Relaxed structures: Aea2 Si2CN4(100) on Pm-3m Na3OCl(100)

3 cells of Si2CN4(100) on 5 of Na3OCl(100), with [01-3] along [012]; the film is strained by +0.6% and −3.4% in the plane and +0.3% along its normal. The learned potential PET-MAD placed the film on the substrate, for up to three pairs of terminations. DFT then relaxed up to 6 Å on each side of the interface, with the rest of the substrate held and the rest of the film rigid, and the same atoms of each slab alone.

The interface (21 C, 25 Cl, 84 N, 75 Na, 25 O and 42 Si atoms), relaxed in r2SCAN+rVV10:
272
Lattice="4.4327 8.8654 0 -8.8654 4.4327 0 0 0 53.76" pbc="T T F"
Na -2.216 2.217 7.255
Na -6.649 6.65 7.255
Na -2.216 6.65 7.255
Na 2.217 6.65 7.255
Na -2.216 11.082 7.255
Cl -4.441 4.435 7.361
Cl -0.008 4.435 7.361
Cl -4.441 8.867 7.361
Cl -0.008 8.867 7.361
Cl 4.425 8.867 7.361
Na -4.434 2.222 9.447
O -2.217 2.218 9.432
Na -0.001 2.222 9.447
O -6.65 6.651 9.432
Na -4.434 6.655 9.447
O -2.217 6.651 9.432
Na -0.001 6.655 9.447
O 2.216 6.651 9.432
Na -4.434 11.087 9.447
O -2.217 11.084 9.432
Na -6.661 4.434 9.452
Na -2.228 4.434 9.452
Na 2.204 4.435 9.452
Na -2.228 8.867 9.452
Na 2.204 8.867 9.452
Cl -0.004 0.008 11.657
Na -2.222 2.21 11.652
Cl -4.436 4.44 11.657
Cl -0.004 4.44 11.657
Na -6.655 6.643 11.652
Na -2.222 6.643 11.652
Na 2.211 6.643 11.652
Cl -4.436 8.873 11.657
Cl -0.004 8.873 11.657
Na -2.222 11.075 11.652
Na -4.433 2.216 13.865
O -2.216 2.216 13.865
Na 0 2.216 13.865
Na -6.649 4.433 13.865
Na -2.216 4.433 13.865
Na 2.216 4.433 13.865
O -6.649 6.649 13.865
Na -4.433 6.649 13.865
O -2.216 6.649 13.865
Na 0 6.649 13.865
O 2.216 6.649 13.865
Na -2.216 8.865 13.865
Na 2.216 8.865 13.865
Na -4.433 11.082 13.865
O -2.216 11.082 13.865
Cl 0 0 16.081
Na -2.216 2.216 16.081
Cl -4.433 4.433 16.081
Cl 0 4.433 16.081
Na -6.649 6.649 16.081
Na -2.216 6.649 16.081
Na 2.216 6.649 16.081
Cl -4.433 8.865 16.081
Cl 0 8.865 16.081
Na -2.216 11.082 16.081
Na -4.433 2.216 18.298
O -2.216 2.216 18.298
Na 0 2.216 18.298
Na -6.649 4.433 18.298
Na -2.216 4.433 18.298
Na 2.216 4.433 18.298
O -6.649 6.649 18.298
Na -4.433 6.649 18.298
O -2.216 6.649 18.298
Na 0 6.649 18.298
O 2.216 6.649 18.298
Na -2.216 8.865 18.298
Na 2.216 8.865 18.298
Na -4.433 11.082 18.298
O -2.216 11.082 18.298
Cl 0 0 20.514
Na -2.216 2.216 20.514
Cl -4.433 4.433 20.514
Cl 0 4.433 20.514
Na -6.649 6.649 20.514
Na -2.216 6.649 20.514
Na 2.216 6.649 20.514
Cl -4.433 8.865 20.514
Cl 0 8.865 20.514
Na -2.216 11.082 20.514
Na -4.433 2.216 22.73
O -2.216 2.216 22.73
Na 0 2.216 22.73
Na -6.649 4.433 22.73
Na -2.216 4.433 22.73
Na 2.216 4.433 22.73
O -6.649 6.649 22.73
Na -4.433 6.649 22.73
O -2.216 6.649 22.73
Na 0 6.649 22.73
O 2.216 6.649 22.73
Na -2.216 8.865 22.73
Na 2.216 8.865 22.73
Na -4.433 11.082 22.73
O -2.216 11.082 22.73
Cl -4.16 4.446 24.66
Cl -4.335 8.904 24.681
Cl -0.199 4.373 24.837
Cl 4.102 8.775 24.847
Na -6.661 7.123 24.858
Na -2.008 11.411 24.909
Na -2.503 2.076 25.033
Na -2.392 6.749 25.032
Na 2.42 6.354 25.111
Cl 0.037 8.262 25.72
Na 0.036 1.891 26.668
Na -2.13 4.363 26.835
Na -5.649 5.036 26.878
O -6.82 6.878 26.941
O -1.65 11.723 26.988
Na -4.965 7.982 27.205
Na 2.257 8.382 27.274
Na -2.241 9.64 27.259
Na -3.693 12.306 27.303
O -2.099 2.151 27.424
O -2.918 6.673 27.421
O -5.51 10.952 27.639
Na -0.73 7.094 28.239
Na -4.487 2.932 28.479
N -0.521 0.444 28.693
Si -1.722 1.583 28.897
Si -3.296 6.084 28.894
N -3.92 9.125 28.852
Na 1.447 2.898 29.005
N -2.771 4.511 29.002
Si -4.998 10.382 29.052
N -5.015 6.073 29.171
N -0.034 5.145 29.449
N 1.179 9.696 29.445
C -5.944 5.423 29.618
N -1.222 9.342 29.553
C -0.012 9.506 29.562
C 1.163 5.325 29.707
N 2.344 5.463 29.877
Si -1.501 4.303 30.024
N -6.953 4.891 30
Si -2.834 8.734 30.024
Si -8.607 4.319 30.051
N -1.16 2.643 30.16
N -2.554 7.05 30.162
N -4.176 11.488 30.186
N -0.341 0.441 31.585
N -1.774 4.858 31.634
N -3.281 9.275 31.601
Si -0.561 2.121 31.696
Si -2.009 6.537 31.721
Si -3.528 10.956 31.703
N 0.919 2.965 31.887
N -0.568 7.371 32.066
N -2.042 11.714 32.07
C -5.34 3.217 32.231
C -6.813 7.688 32.205
C 0.577 7.698 32.256
N -4.212 3.634 32.368
N 1.701 8.089 32.428
N -5.692 8.033 32.462
Si -2.582 3.892 32.79
Si -4.046 8.315 32.793
Si 3.341 8.329 32.779
N -1.708 2.435 32.942
N -3.192 6.854 32.938
N -4.677 11.293 32.942
N -2.438 4.649 34.321
N -3.915 9.082 34.321
N 3.472 9.082 34.321
Si -1.819 1.673 34.486
Si -3.297 6.106 34.486
Si -4.774 10.538 34.486
N -4.898 5.711 34.871
N 2.49 5.711 34.871
N 1.013 10.144 34.871
C -6.068 5.486 35.015
C 1.32 5.486 35.015
C -0.158 9.918 35.015
N -7.255 5.296 35.152
N 0.133 5.296 35.152
N -1.344 9.729 35.152
Si -8.629 4.359 35.516
Si -1.241 4.359 35.516
Si -2.718 8.792 35.516
N -1.069 2.669 35.673
N -2.547 7.102 35.673
N -4.024 11.535 35.673
N -0.329 0.452 37.062
N -1.807 4.885 37.062
N -3.284 9.318 37.062
Si -0.504 2.142 37.219
Si -1.981 6.574 37.219
Si -3.459 11.007 37.219
N 0.87 3.081 37.581
N -0.608 7.513 37.581
N -2.086 11.946 37.581
C -5.332 3.267 37.724
C -6.81 7.7 37.724
C 0.578 7.7 37.724
N -4.163 3.5 37.873
N -5.641 7.933 37.873
N 1.747 7.933 37.873
Si -2.558 3.89 38.249
Si -4.036 8.323 38.249
Si 3.352 8.323 38.249
N -1.701 2.433 38.414
N -3.178 6.866 38.414
N -4.656 11.299 38.414
N -2.438 4.649 39.783
N -3.915 9.082 39.783
N 3.472 9.082 39.783
Si -1.819 1.673 39.948
Si -3.297 6.106 39.948
Si -4.774 10.538 39.948
N -4.898 5.711 40.334
N 2.49 5.711 40.334
N 1.013 10.144 40.334
C -6.068 5.486 40.478
C 1.32 5.486 40.478
C -0.158 9.918 40.478
N -7.255 5.296 40.614
N 0.133 5.296 40.614
N -1.344 9.729 40.614
Si -8.629 4.359 40.978
Si -1.241 4.359 40.978
Si -2.718 8.792 40.978
N -1.069 2.669 41.136
N -2.547 7.102 41.136
N -4.024 11.535 41.136
N -0.35 0.45 42.511
N -1.828 4.883 42.511
N -3.305 9.315 42.511
Si -0.513 2.138 42.68
Si -1.991 6.571 42.68
Si -3.468 11.004 42.68
N 0.935 2.956 43.055
N -0.543 7.389 43.055
N -2.02 11.821 43.055
C -5.316 3.284 43.278
C -6.793 7.717 43.278
C 0.594 7.717 43.278
N -4.207 3.687 43.523
N -5.685 8.119 43.523
N 1.703 8.119 43.523
Si -2.547 3.923 43.749
Si -4.024 8.355 43.749
Si 3.364 8.356 43.749
N -1.697 2.453 43.885
N -3.174 6.886 43.885
N -4.652 11.319 43.885
N -2.222 4.761 45.239
N -3.7 9.194 45.239
N 3.688 9.194 45.239
Si -1.544 1.815 45.521
Si -3.021 6.248 45.521
Si -4.499 10.681 45.521
Si -8.181 4.298 46.028
Si -0.794 4.298 46.028
N -6.987 5.449 46.019
N 0.401 5.449 46.019
C -5.776 5.626 46.033
C 1.611 5.626 46.033
N -4.622 5.9 46.044
N 2.766 5.9 46.044
Si -2.271 8.731 46.028
N -1.076 9.882 46.019
C 0.134 10.059 46.033
N 1.289 10.332 46.044
N -0.666 2.784 46.551
N -2.143 7.217 46.551
N -3.621 11.65 46.551

The strained slab of Aea2 Si2CN4(100) alone (21 C, 84 N and 42 Si atoms), relaxed in r2SCAN+rVV10:
147
Lattice="4.4327 8.8654 0 -8.8654 4.4327 0 0 0 30.72" pbc="T T F"
N -2.853 4.523 6.529
N -4.331 8.956 6.529
N 3.057 8.956 6.529
Si -2.192 1.376 7.038
N -7.489 4.958 7.02
N -0.102 4.958 7.02
C -6.397 5.433 7.024
C 0.991 5.433 7.024
Si -3.67 5.809 7.038
N -5.312 5.995 7.016
N 2.076 5.995 7.017
N -1.579 9.391 7.02
C -0.487 9.865 7.024
Si -5.147 10.242 7.038
N 0.598 10.427 7.017
Si -1.577 4.269 7.567
Si -3.055 8.701 7.567
Si 4.333 8.701 7.567
N -1.338 2.596 7.856
N -2.816 7.029 7.856
N -4.293 11.462 7.856
N -0.357 0.443 9.199
N -1.834 4.875 9.199
N -3.312 9.308 9.199
Si -0.551 2.13 9.337
Si -2.029 6.562 9.337
Si -3.506 10.995 9.337
N 0.912 2.96 9.545
N -0.566 7.393 9.544
N -2.043 11.826 9.545
C -5.339 3.276 9.808
C -6.817 7.709 9.808
C 0.571 7.709 9.807
N -4.219 3.65 10.052
N -5.697 8.083 10.052
N 1.691 8.083 10.052
Si -2.574 3.916 10.416
Si -4.052 8.349 10.416
Si 3.336 8.349 10.416
N -1.695 2.466 10.584
N -3.173 6.898 10.583
N -4.65 11.331 10.584
N -2.43 4.678 11.95
N -3.908 9.111 11.95
N 3.48 9.111 11.95
Si -1.811 1.702 12.115
Si -3.289 6.134 12.115
Si -4.766 10.567 12.115
N -4.89 5.74 12.501
N 2.498 5.74 12.501
N 1.02 10.173 12.501
C -6.06 5.514 12.645
C 1.328 5.514 12.645
C -0.15 9.947 12.645
N -7.247 5.325 12.781
N 0.141 5.325 12.781
N -1.337 9.758 12.781
Si -8.621 4.388 13.145
Si -1.233 4.388 13.145
Si -2.71 8.821 13.145
N -1.061 2.698 13.303
N -2.539 7.131 13.303
N -4.016 11.563 13.303
N -0.322 0.481 14.691
N -1.799 4.914 14.691
N -3.277 9.346 14.691
Si -0.496 2.17 14.849
Si -1.974 6.603 14.849
Si -3.451 11.036 14.849
N 0.877 3.109 15.21
N -0.6 7.542 15.21
N -2.078 11.975 15.21
C -5.324 3.296 15.354
C -6.802 7.728 15.354
C 0.586 7.728 15.354
N -4.155 3.528 15.502
N -5.633 7.961 15.502
N 1.755 7.961 15.502
Si -2.551 3.919 15.879
Si -4.028 8.351 15.879
Si 3.36 8.351 15.879
N -1.693 2.462 16.043
N -3.17 6.894 16.043
N -4.648 11.327 16.043
N -2.43 4.678 17.413
N -3.908 9.111 17.413
N 3.48 9.111 17.413
Si -1.811 1.702 17.578
Si -3.289 6.134 17.578
Si -4.766 10.567 17.578
N -4.89 5.74 17.963
N 2.498 5.74 17.963
N 1.02 10.173 17.963
C -6.06 5.514 18.108
C 1.328 5.514 18.108
C -0.15 9.947 18.108
N -7.247 5.325 18.244
N 0.141 5.325 18.244
N -1.337 9.758 18.244
Si -8.621 4.388 18.608
Si -1.233 4.388 18.608
Si -2.71 8.821 18.608
N -1.061 2.698 18.765
N -2.539 7.131 18.765
N -4.016 11.563 18.765
N -0.342 0.478 20.14
N -1.82 4.911 20.14
N -3.298 9.344 20.14
Si -0.505 2.167 20.31
Si -1.983 6.599 20.31
Si -3.46 11.032 20.31
N 0.943 2.985 20.685
N -0.535 7.417 20.685
N -2.013 11.85 20.685
C -5.308 3.313 20.907
C -6.786 7.746 20.907
C 0.602 7.746 20.907
N -4.2 3.715 21.153
N -5.677 8.148 21.153
N 1.711 8.148 21.153
Si -2.539 3.951 21.379
Si -4.016 8.384 21.379
Si 3.371 8.384 21.379
N -1.689 2.482 21.515
N -3.166 6.915 21.515
N -4.644 11.347 21.515
N -2.215 4.79 22.869
N -3.692 9.223 22.869
N 3.696 9.223 22.869
Si -1.536 1.844 23.151
Si -3.013 6.276 23.151
Si -4.491 10.709 23.151
N -6.979 5.478 23.648
N 0.409 5.478 23.648
N -1.068 9.91 23.648
Si -8.174 4.327 23.658
Si -0.786 4.327 23.658
C -5.769 5.655 23.663
C 1.619 5.655 23.663
N -4.614 5.928 23.674
N 2.774 5.928 23.674
Si -2.263 8.76 23.658
C 0.142 10.087 23.663
N 1.296 10.361 23.674
N -0.658 2.813 24.181
N -2.136 7.246 24.181
N -3.613 11.678 24.181
